Relaxed structures from a DFT study of interstitial H in amorphous InGaZnO4 of low density (5.24 g/cm³)

They can include metastable forms and reference structures, such as a clean host or a free molecule. Learned potentials proposed many of the starting structures, and made any amorphous part.

A periodic cell (Ga24HIn24O96Zn24, charge +1), relaxed in r2SCAN:
169
Lattice="13.4749 0 0 0 13.4749 0 0 0 13.4749" pbc="T T T"
O 8.328 3.603 0.103
In 7.087 5.443 0.194
O 9.434 12.231 0.199
O 2.841 5.496 0.323
O 5.544 7.236 0.424
O 10.88 1.354 0.482
Zn 12.094 5.891 0.527
O 1.327 8.839 0.529
O 13.37 0.148 0.759
Zn 10.497 8.814 0.924
O 11.668 4.009 0.986
O 2.875 0.47 1.064
In 1.432 6.888 1.135
O 10.754 6.966 1.311
O 8.735 9.445 1.372
Zn 0.305 10.162 1.43
In 9.703 2.85 1.509
O 1.475 3.713 1.747
Ga 1.303 13.13 1.785
Zn 11.849 0.644 2.002
O 7.732 5.927 2.046
O 12.069 9.472 1.989
Zn 8.922 12.831 1.956
Zn 5.061 6.946 2.229
O 13.244 6.233 2.267
O 1.464 11.387 2.271
O 7.248 11.737 2.34
O 5.228 4.977 2.401
Zn 9.57 5.913 2.453
O 9.131 1.108 2.567
In 13.112 3.953 2.614
O 2.949 6.823 2.564
In 3.237 4.481 2.69
Ga 3.408 0.95 2.85
Ga 8.332 10.297 2.902
O 9.588 4.01 3.209
O 12.077 2.095 3.332
In 11.874 7.616 3.309
O 12.498 12.751 3.288
O 9.667 11.538 3.438
O 1.768 0.319 3.457
O 3.678 2.605 3.518
In 6.991 4.684 3.535
O 4.927 0.2 3.585
In 11.714 10.88 3.583
Ga 6.179 12.361 3.669
Zn 8.163 1.496 4.119
O 6.79 2.774 4.126
O 10.213 6.657 4.068
O 5.02 7.476 4.129
Ga 3.198 7.091 4.36
O 8.018 9.316 4.441
O 5.49 10.825 4.419
In 1.353 11.872 4.38
O 11.006 9.232 4.496
O 0.123 10.19 4.537
Zn 5.144 2.038 4.65
O 12.989 4.288 4.655
O 2.868 5.294 4.736
In 10.912 3.381 4.767
O 7.453 13.175 4.935
In 12.441 0.538 4.976
O 7.731 5.649 5.242
O 12.946 7.296 5.205
In 6.151 8.79 5.205
Zn 9.21 12.158 5.305
O 2.273 8.25 5.376
Ga 0.492 8.761 5.596
Ga 9.557 9.22 5.559
O 9.167 2.365 5.668
Ga 9.475 6.179 5.717
O 10.657 13.28 5.774
Ga 12.567 5.652 5.895
Ga 4.521 11.186 5.926
O 2.833 11.776 5.858
O 0.429 12.95 5.992
H 8.48 2.935 6.074
O 10.836 5.005 6.135
O 12.052 2.15 6.251
Zn 0.255 3.12 6.366
Ga 3.142 4.528 6.354
O 5.446 1.416 6.513
O 4.974 4.303 6.539
Ga 6.727 0.105 6.635
O 9.667 7.788 6.631
O 4.619 9.475 6.588
O 9.395 10.709 6.645
O 2.223 2.92 6.691
O 6.74 7.783 7.046
O 5.752 12.061 7.017
In 6.678 5.573 7.057
In 10.129 1.175 7.201
O 0.007 4.847 7.243
Zn 2.833 8.763 7.17
O 0.897 9.238 7.366
In 1.817 12.65 7.497
Ga 5.587 2.882 7.625
O 8.166 0.351 7.722
O 7.317 3.434 7.652
O 2.672 5.571 7.834
O 8.698 5.714 7.873
Zn 8.544 7.628 8.178
Zn 5.521 8.687 8.216
Zn 10.011 10.766 8.421
Ga 2.63 2.392 8.452
O 10.132 2.849 8.555
Ga 8.755 4.068 8.675
Ga 1.056 5.074 8.711
O 3.499 11.687 8.731
O 3.656 8.261 8.825
Ga 5.315 11.781 8.798
O 2.22 0.676 8.879
O 4.372 2.802 9.028
O 5.936 5.829 9.041
In 0.107 9.833 9.097
O 10.375 0.157 9.153
O 0.652 11.871 9.206
In 3.963 6.271 9.319
O 1.439 3.403 9.432
O 5.955 10.143 9.406
O 11.659 10.646 9.466
Ga 8.339 13.229 9.501
Zn 12.292 12.792 9.553
O 12.695 1.24 9.656
O 0.376 6.414 9.675
O 8.685 8.672 9.729
O 6.388 12.971 9.661
Ga 11.001 1.864 9.844
O 8.778 11.445 9.761
Ga 7.603 10.118 10.208
O 8.286 4.298 10.417
In 2.511 12.442 10.416
Zn 0.624 2.066 10.602
Zn 3.724 9.105 10.626
Zn 6.981 5.761 10.662
O 3.291 5.17 10.915
O 13.448 8.925 11.037
Zn 5.718 0.485 11.098
In 4.568 3.495 11.143
O 8.392 0.607 11.189
O 5.054 7.832 11.16
Ga 0.692 7.003 11.301
O 2.595 10.501 11.287
O 6.129 2.23 11.545
O 10.483 2.281 11.547
Zn 9.096 8.12 11.574
In 11.824 10.364 11.611
O 11.823 12.591 11.642
In 8.166 2.709 11.7
O 2.312 7.8 11.731
O 4.013 13.333 11.653
O 1.352 0.178 11.8
O 7.44 9.821 12.021
O 5.747 5.002 12.132
O 7.856 6.811 12.119
O 0.118 2.964 12.209
Ga 1.434 9.508 12.296
In 10.091 0.188 12.367
O 3.065 2.632 12.368
In 4.086 6.478 12.467
Zn 6.413 8.278 12.515
O 10.35 9.276 12.464
Ga 13.409 12.793 12.623
Ga 2.935 0.857 12.738
O 0.193 6.095 12.849
O 0.079 10.933 12.842
Zn 11.88 2.77 12.924
In 1.601 4.015 13.081
Zn 8.587 10.612 13.296

A periodic cell (Ga24HIn24O96Zn24, charge +1), relaxed in HSE06:
169
Lattice="13.4749 0 0 0 13.4749 0 0 0 13.4749" pbc="T T T"
O 8.37 3.598 0.074
In 7.137 5.442 0.16
O 9.39 12.256 0.173
O 2.791 5.523 0.272
O 5.543 7.206 0.415
O 10.915 1.344 0.492
Zn 12.05 5.903 0.52
O 1.373 8.827 0.511
O 13.417 0.088 0.773
Zn 10.5 8.82 0.918
O 11.685 4.009 0.964
O 2.903 0.433 1.073
In 1.387 6.876 1.114
O 10.716 6.97 1.327
O 8.741 9.465 1.371
Zn 0.33 10.124 1.42
In 9.715 2.837 1.494
O 1.471 3.739 1.786
Ga 1.351 13.068 1.793
Zn 8.888 12.839 1.939
Zn 11.931 0.653 2
O 7.717 5.815 2.04
O 12.085 9.464 1.993
Zn 4.978 6.949 2.199
O 13.211 6.237 2.265
O 1.466 11.341 2.317
O 7.235 11.728 2.35
O 9.047 1.132 2.513
O 5.138 5.003 2.487
Zn 9.552 5.88 2.472
In 13.082 3.971 2.604
O 2.881 6.798 2.567
In 3.183 4.471 2.794
Ga 3.417 0.935 2.856
Ga 8.336 10.304 2.903
O 9.721 3.988 3.183
O 12.124 2.084 3.339
In 11.837 7.608 3.301
O 12.498 12.738 3.317
O 9.669 11.547 3.422
O 1.795 0.276 3.455
O 3.659 2.585 3.539
O 4.948 0.21 3.574
In 6.886 4.719 3.568
In 11.715 10.872 3.569
Ga 6.182 12.362 3.68
Zn 8.151 1.528 4.101
O 6.778 2.806 4.132
O 10.166 6.688 4.064
O 4.973 7.539 4.092
Ga 3.169 7.119 4.347
O 7.995 9.335 4.44
O 5.475 10.846 4.439
In 1.337 11.87 4.412
O 10.974 9.235 4.453
Zn 5.15 2.021 4.648
O 13 4.3 4.641
O 0.085 10.222 4.604
In 10.948 3.369 4.773
O 2.863 5.328 4.782
O 7.452 13.187 4.938
In 12.437 0.53 4.988
O 7.721 5.63 5.246
O 12.917 7.308 5.193
In 6.124 8.808 5.187
Zn 9.224 12.164 5.289
O 2.243 8.26 5.373
Ga 9.546 9.215 5.539
Ga 0.465 8.762 5.609
O 9.175 2.377 5.651
Ga 9.468 6.177 5.707
O 10.647 13.31 5.776
Ga 12.567 5.659 5.881
Ga 4.509 11.197 5.946
O 2.821 11.783 5.881
H 8.497 2.961 6.036
O 0.447 12.99 6.003
O 10.84 5.013 6.105
O 12.064 2.153 6.241
Zn 0.267 3.135 6.354
Ga 3.14 4.556 6.394
O 5.463 1.436 6.521
Ga 6.731 0.114 6.636
O 4.97 4.342 6.58
O 9.661 7.788 6.612
O 4.605 9.481 6.582
O 9.427 10.708 6.619
O 2.238 2.941 6.707
O 6.733 7.789 7.005
O 5.74 12.085 7.024
In 6.692 5.586 7.067
In 10.11 1.189 7.196
O 0.018 4.864 7.221
Zn 2.821 8.746 7.171
O 0.873 9.182 7.39
In 1.829 12.685 7.505
Ga 5.588 2.899 7.629
O 8.161 0.366 7.732
O 7.31 3.459 7.667
O 2.657 5.588 7.868
O 8.71 5.717 7.872
Zn 8.552 7.635 8.161
Zn 5.523 8.686 8.198
Zn 10.024 10.78 8.403
Ga 2.642 2.405 8.463
O 10.13 2.848 8.553
Ga 8.761 4.074 8.672
Ga 1.031 5.084 8.711
O 3.52 11.711 8.743
O 3.673 8.232 8.811
Ga 5.334 11.784 8.806
O 2.241 0.688 8.882
O 4.383 2.813 9.038
O 5.964 5.896 9.036
O 10.386 0.163 9.13
In 0.1 9.863 9.082
O 0.669 11.879 9.187
In 3.986 6.253 9.32
O 1.44 3.416 9.422
O 5.986 10.143 9.373
O 11.67 10.668 9.463
Ga 8.35 13.229 9.502
Zn 12.303 12.804 9.559
O 12.692 1.25 9.677
O 0.283 6.351 9.708
O 8.693 8.67 9.718
O 8.784 11.445 9.737
O 6.41 12.956 9.684
Ga 10.993 1.858 9.838
Ga 7.617 10.117 10.194
O 8.292 4.28 10.412
In 2.527 12.429 10.42
Zn 0.602 2.121 10.593
Zn 3.686 9.067 10.613
Zn 6.992 5.747 10.663
O 3.355 5.14 10.904
O 13.438 8.944 11.002
Zn 5.74 0.452 11.133
O 8.44 0.616 11.18
In 4.597 3.468 11.168
O 5.031 7.824 11.179
Ga 0.643 7.006 11.293
O 2.589 10.49 11.277
O 10.507 2.274 11.546
O 6.152 2.207 11.551
Zn 9.107 8.129 11.559
In 11.832 10.359 11.598
In 8.181 2.698 11.693
O 2.279 7.785 11.676
O 11.836 12.582 11.658
O 4.03 13.302 11.664
O 1.382 0.129 11.82
O 7.448 9.809 12.003
O 5.773 4.982 12.141
O 7.868 6.814 12.116
O 0.164 2.952 12.247
Ga 1.431 9.488 12.275
In 10.118 0.194 12.381
O 3.112 2.598 12.409
In 4.091 6.454 12.458
Zn 6.404 8.27 12.506
O 10.37 9.277 12.455
Ga 13.429 12.76 12.627
Ga 2.955 0.816 12.748
O 0.074 10.903 12.837
Zn 11.893 2.783 12.911
O 0.126 6.176 12.856
In 1.654 3.95 13.137
Zn 8.566 10.618 13.296

A periodic cell (Ga24HIn24O96Zn24, charge +1), relaxed in r2SCAN:
169
Lattice="13.4749 0 0 0 13.4749 0 0 0 13.4749" pbc="T T T"
O 10.391 7.225 0.13
O 8.233 3.6 0.262
O 2.774 5.483 0.265
Zn 11.842 6.002 0.255
O 9.492 12.148 0.332
In 6.815 5.269 0.357
O 5.362 7.336 0.429
O 10.893 1.345 0.513
O 1.246 8.796 0.48
Zn 10.823 9.082 0.674
O 11.54 4.163 0.78
O 13.318 0.022 0.917
O 2.854 0.486 1.127
In 1.344 6.84 1.066
Zn 0.358 10.187 1.387
O 8.93 9.314 1.476
In 9.788 2.918 1.611
Zn 9.05 7.27 1.642
O 1.393 3.805 1.668
Ga 1.334 13.138 1.879
O 12.976 6.359 2.038
O 12.108 9.491 2.021
Zn 8.88 12.879 1.995
Zn 11.845 0.671 2.127
O 7.518 6.273 2.074
O 5.358 4.89 2.156
Zn 5.357 6.909 2.268
In 12.987 4.091 2.421
O 1.404 11.387 2.37
O 7.292 11.668 2.382
O 8.959 1.17 2.516
In 3.291 4.511 2.532
O 2.803 6.715 2.547
Ga 3.466 0.941 2.895
O 11.752 2.421 2.938
Ga 8.405 10.275 2.949
H 10.047 5.702 3.203
O 10.136 6.701 3.202
O 9.494 4.139 3.287
In 11.939 7.675 3.342
O 3.7 2.645 3.44
In 7.407 4.725 3.513
O 9.679 11.551 3.549
O 5.011 0.223 3.586
O 1.852 0.268 3.559
In 11.708 10.874 3.638
O 12.338 12.856 3.593
Ga 6.221 12.346 3.705
O 5.028 7.454 4.089
Zn 8.162 1.579 4.185
O 6.834 2.914 4.191
Ga 3.207 7.05 4.288
O 8.047 9.157 4.386
O 13.131 4.277 4.494
O 10.948 9.166 4.484
O 5.574 10.795 4.467
In 1.391 11.846 4.477
Zn 5.176 2.193 4.613
O 0.088 10.182 4.569
In 10.96 3.236 4.732
O 2.976 5.257 4.705
O 7.457 13.157 5.007
O 13.008 7.288 5.136
In 6.197 8.7 5.224
O 7.808 5.714 5.332
O 2.319 8.232 5.335
Zn 9.161 12.139 5.406
In 12.286 0.164 5.539
O 9.519 1.966 5.482
Ga 0.554 8.75 5.588
Ga 9.512 9.139 5.595
Ga 12.729 5.588 5.745
O 10.931 5.115 5.759
O 2.905 11.685 5.909
Ga 4.596 11.098 5.973
O 12.304 2.104 6.061
Zn 0.463 3.073 6.103
Ga 9.428 6.003 6.157
O 0.489 12.707 6.207
Ga 3.2 4.543 6.345
O 5.406 1.455 6.474
O 10.631 12.86 6.54
O 2.35 2.893 6.65
O 5.014 4.317 6.591
O 4.694 9.376 6.602
O 9.2 10.604 6.636
Ga 6.623 0.098 6.653
O 9.755 7.733 6.696
O 0.09 4.768 7.11
In 6.676 5.548 7.122
O 6.851 7.745 7.081
Zn 2.89 8.663 7.149
O 5.704 12.051 7.11
In 9.761 1.184 7.322
O 0.945 9.18 7.354
In 2.001 12.545 7.613
Ga 5.575 2.859 7.655
O 7.265 3.471 7.818
O 2.691 5.58 7.82
O 7.924 0.353 7.899
O 8.809 5.662 7.944
Zn 10.092 11.282 8.199
Zn 8.619 7.668 8.299
Zn 5.59 8.587 8.275
Ga 2.637 2.363 8.433
O 10.12 2.876 8.581
Ga 1.053 5.045 8.634
Ga 8.705 4.027 8.825
O 3.678 8.242 8.824
O 2.263 0.653 8.927
O 3.578 11.603 8.879
Ga 5.406 11.653 8.908
O 4.353 2.801 9.047
In 0.116 9.866 9.03
O 5.986 5.925 9.098
O 10.156 0.19 9.283
In 3.975 6.252 9.348
O 11.726 10.872 9.313
O 0.777 11.84 9.302
O 1.409 3.373 9.367
O 6.141 10.032 9.394
O 12.617 1.224 9.588
O 0.297 6.363 9.581
Zn 12.428 12.807 9.561
O 8.828 11.362 9.735
Ga 8.254 13.149 9.693
Ga 10.917 1.82 9.881
O 6.368 12.831 9.89
O 8.684 8.373 10.028
Ga 7.763 9.965 10.312
Zn 0.558 2.068 10.527
In 2.562 12.407 10.544
O 8.265 4.321 10.551
Zn 3.692 9.089 10.628
Zn 6.953 5.81 10.796
O 3.213 5.154 10.896
O 13.371 8.96 10.947
O 5.014 7.803 11.145
In 4.509 3.474 11.155
Ga 0.639 6.964 11.199
Zn 5.748 0.443 11.278
O 8.286 0.539 11.407
O 2.618 10.474 11.387
In 11.784 10.486 11.446
O 6.093 2.236 11.588
O 10.388 2.272 11.565
O 2.225 7.794 11.645
O 11.825 12.672 11.665
In 8.119 2.712 11.846
O 4.006 13.337 11.78
O 1.327 0.145 11.888
Zn 9.28 7.805 11.923
O 5.628 4.986 12.146
O 7.329 9.883 12.112
O 0.052 2.902 12.158
Ga 1.353 9.477 12.247
O 3.003 2.636 12.381
O 7.727 6.754 12.35
O 10.243 9.593 12.359
In 10.053 0.161 12.482
In 4.017 6.503 12.465
Zn 6.377 8.27 12.539
O 0.127 6.077 12.748
Ga 13.374 12.789 12.713
Ga 2.886 0.876 12.797
O 0.02 10.913 12.839
Zn 11.801 2.782 12.884
In 1.511 4.03 12.995
Zn 8.601 10.581 13.292

A periodic cell (Ga24HIn24O96Zn24, charge +1), relaxed in HSE06:
169
Lattice="13.4749 0 0 0 13.4749 0 0 0 13.4749" pbc="T T T"
O 10.335 7.223 0.119
O 2.642 5.503 0.199
Zn 11.78 5.988 0.226
O 8.235 3.492 0.292
O 9.441 12.159 0.325
In 6.757 5.046 0.439
O 5.147 7.541 0.448
O 10.925 1.314 0.504
O 1.249 8.798 0.478
Zn 10.775 9.068 0.697
O 11.524 4.136 0.754
O 13.357 13.458 0.928
In 1.26 6.843 1.025
O 2.887 0.461 1.133
Zn 0.355 10.17 1.399
O 8.877 9.288 1.491
In 9.835 2.863 1.62
Zn 8.948 7.226 1.571
O 1.366 3.742 1.653
O 5.162 4.902 1.927
Ga 1.379 13.098 1.876
O 12.917 6.344 2.02
O 12.089 9.485 2.034
Zn 8.873 12.865 2.01
Zn 11.899 0.659 2.129
O 7.461 6.155 2.09
Zn 5.3 6.87 2.201
In 12.967 4.097 2.386
O 1.413 11.36 2.393
O 7.293 11.657 2.401
In 3.21 4.495 2.532
O 9.036 1.146 2.562
O 2.652 6.647 2.561
Ga 3.482 0.944 2.899
O 11.788 2.41 2.936
Ga 8.393 10.255 2.97
H 10.102 5.731 3.135
O 10.1 6.724 3.126
O 9.639 4.149 3.262
In 11.9 7.675 3.323
O 3.703 2.651 3.428
O 9.681 11.517 3.546
O 1.88 0.245 3.552
O 5.047 0.254 3.56
In 7.661 4.757 3.63
O 12.346 12.829 3.601
In 11.705 10.859 3.662
Ga 6.222 12.357 3.704
O 6.877 2.961 4.022
O 4.991 7.472 4.029
Zn 8.206 1.608 4.203
Ga 3.177 7.044 4.252
O 13.141 4.304 4.446
O 8.024 9.177 4.436
O 10.928 9.153 4.494
O 5.562 10.82 4.469
In 1.39 11.848 4.487
Zn 5.235 2.25 4.55
O 0.076 10.207 4.602
In 11.033 3.253 4.744
O 3.022 5.26 4.718
O 7.469 13.175 4.999
O 13.006 7.311 5.083
In 6.15 8.691 5.192
O 2.303 8.214 5.33
O 7.919 5.705 5.436
Zn 9.186 12.154 5.391
In 12.329 0.195 5.514
O 9.477 2.162 5.536
Ga 0.549 8.756 5.58
Ga 9.509 9.145 5.624
Ga 12.785 5.614 5.702
O 10.994 5.146 5.779
O 2.896 11.696 5.919
O 12.387 2.131 6.011
Ga 4.584 11.109 5.97
Zn 0.54 3.112 6.059
O 0.503 12.728 6.205
Ga 9.523 6.013 6.287
O 5.479 1.519 6.423
Ga 3.26 4.586 6.367
O 10.622 12.994 6.429
Ga 6.622 0.11 6.634
O 2.419 2.928 6.645
O 5.073 4.357 6.607
O 4.677 9.381 6.569
O 9.273 10.637 6.645
O 9.759 7.771 6.765
O 0.213 4.831 7.035
O 6.824 7.743 7.068
Zn 2.873 8.614 7.147
O 5.677 12.085 7.102
In 6.719 5.565 7.178
In 9.724 1.217 7.296
O 0.916 9.138 7.361
In 2.004 12.573 7.614
Ga 5.607 2.881 7.653
O 2.777 5.624 7.847
O 7.916 0.359 7.884
O 7.288 3.499 7.861
O 8.867 5.678 8.035
Zn 5.577 8.643 8.24
Zn 8.596 7.677 8.345
Zn 10.061 11.205 8.281
Ga 2.674 2.374 8.419
O 10.106 2.862 8.603
Ga 1.115 5.107 8.597
O 3.697 8.244 8.812
O 2.257 0.678 8.905
Ga 8.717 4.033 8.884
O 3.578 11.647 8.879
Ga 5.401 11.689 8.905
O 4.389 2.784 9.042
In 0.105 9.872 9.015
O 6.055 5.913 9.148
O 10.136 0.163 9.244
O 1.439 3.42 9.306
O 11.725 10.86 9.334
O 0.782 11.832 9.281
In 4.061 6.285 9.404
O 6.133 10.065 9.379
O 12.592 1.216 9.582
O 0.278 6.351 9.563
Zn 12.461 12.795 9.583
Ga 8.252 13.15 9.681
O 8.79 11.354 9.771
Ga 10.884 1.772 9.873
O 6.371 12.862 9.874
O 8.644 8.384 10.071
Zn 0.483 2.203 10.418
Ga 7.715 9.97 10.351
O 8.284 4.3 10.613
Zn 3.656 9.042 10.64
In 2.563 12.382 10.553
O 3.274 5.134 10.888
Zn 6.963 5.793 10.891
O 13.348 8.976 10.918
O 4.979 7.738 11.128
In 4.523 3.458 11.165
Ga 0.584 6.976 11.178
Zn 5.756 0.43 11.301
O 8.31 0.527 11.403
O 2.599 10.454 11.377
In 11.777 10.462 11.46
O 6.103 2.229 11.608
O 10.39 2.232 11.561
O 2.179 7.786 11.618
O 11.832 12.65 11.675
O 4.021 13.303 11.776
O 1.365 0.05 11.936
In 8.133 2.665 11.855
Zn 9.222 7.798 11.948
O 0.054 2.914 12.117
O 7.279 9.877 12.137
O 5.615 4.964 12.206
Ga 1.339 9.46 12.242
O 3.026 2.592 12.386
O 10.229 9.611 12.381
In 10.064 0.136 12.492
In 3.999 6.483 12.509
O 7.672 6.752 12.467
Zn 6.311 8.261 12.586
O 0.02 6.156 12.72
Ga 13.382 12.748 12.728
Ga 2.903 0.829 12.8
O 13.467 10.877 12.846
Zn 11.803 2.766 12.858
In 1.53 3.947 13.005
Zn 8.56 10.573 13.313

A periodic cell (Ga24HIn24O96Zn24, charge +1), relaxed in r2SCAN:
169
Lattice="13.4749 0 0 0 13.4749 0 0 0 13.4749" pbc="T T T"
O 8.328 3.68 0.192
O 2.79 5.487 0.215
In 6.983 5.386 0.272
O 9.513 12.126 0.273
Zn 11.949 6.016 0.42
O 5.476 7.275 0.381
O 10.937 1.342 0.491
O 1.398 8.835 0.482
O 11.601 4.156 0.795
Zn 10.806 9.154 0.754
O 13.341 13.447 0.922
In 1.411 6.868 1.05
O 2.875 0.484 1.143
O 10.754 7.276 1.226
Zn 0.454 10.202 1.377
O 8.881 9.366 1.466
In 9.827 2.945 1.589
O 1.478 3.73 1.679
Zn 8.882 12.915 1.92
Ga 1.36 13.119 1.891
O 12.204 9.623 1.97
Zn 11.886 0.667 2.113
O 7.55 6.257 2.081
Zn 9.007 7.401 2.125
O 5.384 4.873 2.217
O 13.174 6.264 2.159
Zn 5.307 6.884 2.235
O 7.27 11.736 2.343
O 8.866 1.22 2.382
O 1.473 11.382 2.42
In 13.077 4.039 2.454
O 2.918 6.708 2.491
In 3.322 4.489 2.581
Ga 3.441 0.953 2.926
O 11.77 2.41 2.926
Ga 8.393 10.37 2.927
In 11.83 7.579 3.183
O 9.439 4.075 3.312
O 3.705 2.641 3.499
In 7.28 4.652 3.462
H 9.903 5.588 3.473
O 9.68 11.632 3.511
O 4.982 0.227 3.616
O 1.818 0.297 3.567
In 11.72 10.888 3.588
O 12.348 12.873 3.605
Ga 6.213 12.374 3.696
O 10.015 6.546 3.8
Zn 8.195 1.568 4.121
O 5.005 7.49 4.05
O 10.816 9.15 4.205
O 6.844 2.857 4.282
Ga 3.196 7.068 4.26
O 8.013 9.152 4.274
O 13.098 4.248 4.521
O 5.563 10.823 4.453
In 1.355 11.868 4.512
Zn 5.173 2.14 4.656
In 10.978 3.198 4.739
O 2.962 5.275 4.689
O 0.017 10.228 4.655
O 7.454 13.165 4.99
O 12.864 7.291 5.088
O 7.712 5.729 5.214
In 6.167 8.741 5.167
O 9.673 1.694 5.342
O 2.242 8.216 5.285
Zn 9.184 12.187 5.383
In 12.247 0.169 5.548
Ga 9.507 9.154 5.469
Ga 0.466 8.709 5.554
Ga 12.645 5.587 5.742
Ga 9.444 6.074 5.779
O 10.893 4.974 5.899
O 2.9 11.773 5.916
Ga 4.571 11.131 5.956
O 12.302 2.093 6.123
Zn 0.444 3.091 6.15
O 0.469 12.751 6.232
Ga 3.194 4.553 6.328
O 5.379 1.437 6.519
O 9.775 7.731 6.524
O 4.626 9.395 6.546
O 9.215 10.592 6.539
Ga 6.636 0.112 6.637
O 5.007 4.329 6.586
O 10.65 12.804 6.62
O 2.348 2.909 6.659
In 6.708 5.56 7.044
O 6.826 7.792 6.997
O 0.102 4.822 7.086
Zn 2.842 8.634 7.105
O 5.73 12.048 7.084
In 9.793 1.198 7.305
O 0.897 9.101 7.335
Ga 5.6 2.881 7.646
In 1.986 12.639 7.622
O 7.302 3.459 7.754
O 2.686 5.608 7.794
O 8.794 5.691 7.772
O 7.944 0.39 7.872
Zn 8.641 7.649 8.1
Zn 10.131 11.299 8.104
Zn 5.571 8.626 8.192
Ga 2.659 2.416 8.448
O 10.159 2.903 8.522
Ga 1.044 5.088 8.619
Ga 8.759 4.096 8.703
O 3.683 8.233 8.777
O 3.566 11.698 8.849
Ga 5.385 11.727 8.879
O 2.229 0.724 8.979
O 4.385 2.824 9.048
O 6.021 5.946 9.03
In 0.121 9.894 8.988
O 10.178 0.247 9.291
In 4.012 6.241 9.288
O 11.722 10.862 9.32
O 0.777 11.862 9.3
O 1.422 3.428 9.366
O 6.05 10.072 9.367
O 12.636 1.23 9.615
O 0.273 6.361 9.605
O 8.837 11.417 9.621
Zn 12.397 12.813 9.57
Ga 8.285 13.205 9.661
O 8.665 8.499 9.761
Ga 10.949 1.88 9.853
O 6.399 12.844 9.882
Ga 7.728 10.054 10.127
Zn 0.605 2.075 10.499
O 8.328 4.335 10.452
In 2.568 12.421 10.549
Zn 3.717 9.085 10.567
Zn 7.008 5.789 10.702
O 3.305 5.149 10.866
O 13.424 8.973 10.921
O 5.045 7.818 11.121
In 4.581 3.481 11.153
Ga 0.628 7.005 11.201
Zn 5.785 0.456 11.28
O 8.322 0.56 11.392
O 2.676 10.477 11.353
O 10.43 2.312 11.549
In 11.84 10.438 11.455
O 6.161 2.248 11.566
O 2.257 7.784 11.616
Zn 9.105 8.072 11.614
O 11.844 12.628 11.673
In 8.184 2.756 11.79
O 4.049 13.328 11.782
O 1.366 0.14 11.914
O 7.508 9.783 11.979
O 0.107 2.911 12.148
O 5.736 5.011 12.113
O 7.861 6.797 12.221
Ga 1.426 9.479 12.229
O 3.083 2.62 12.387
In 4.062 6.487 12.423
O 10.368 9.369 12.36
In 10.091 0.179 12.451
Zn 6.405 8.262 12.465
Ga 13.406 12.769 12.706
Ga 2.936 0.862 12.812
O 0.095 6.2 12.785
O 0.084 10.899 12.809
Zn 11.847 2.801 12.872
In 1.581 3.977 13.019
Zn 8.612 10.565 13.271
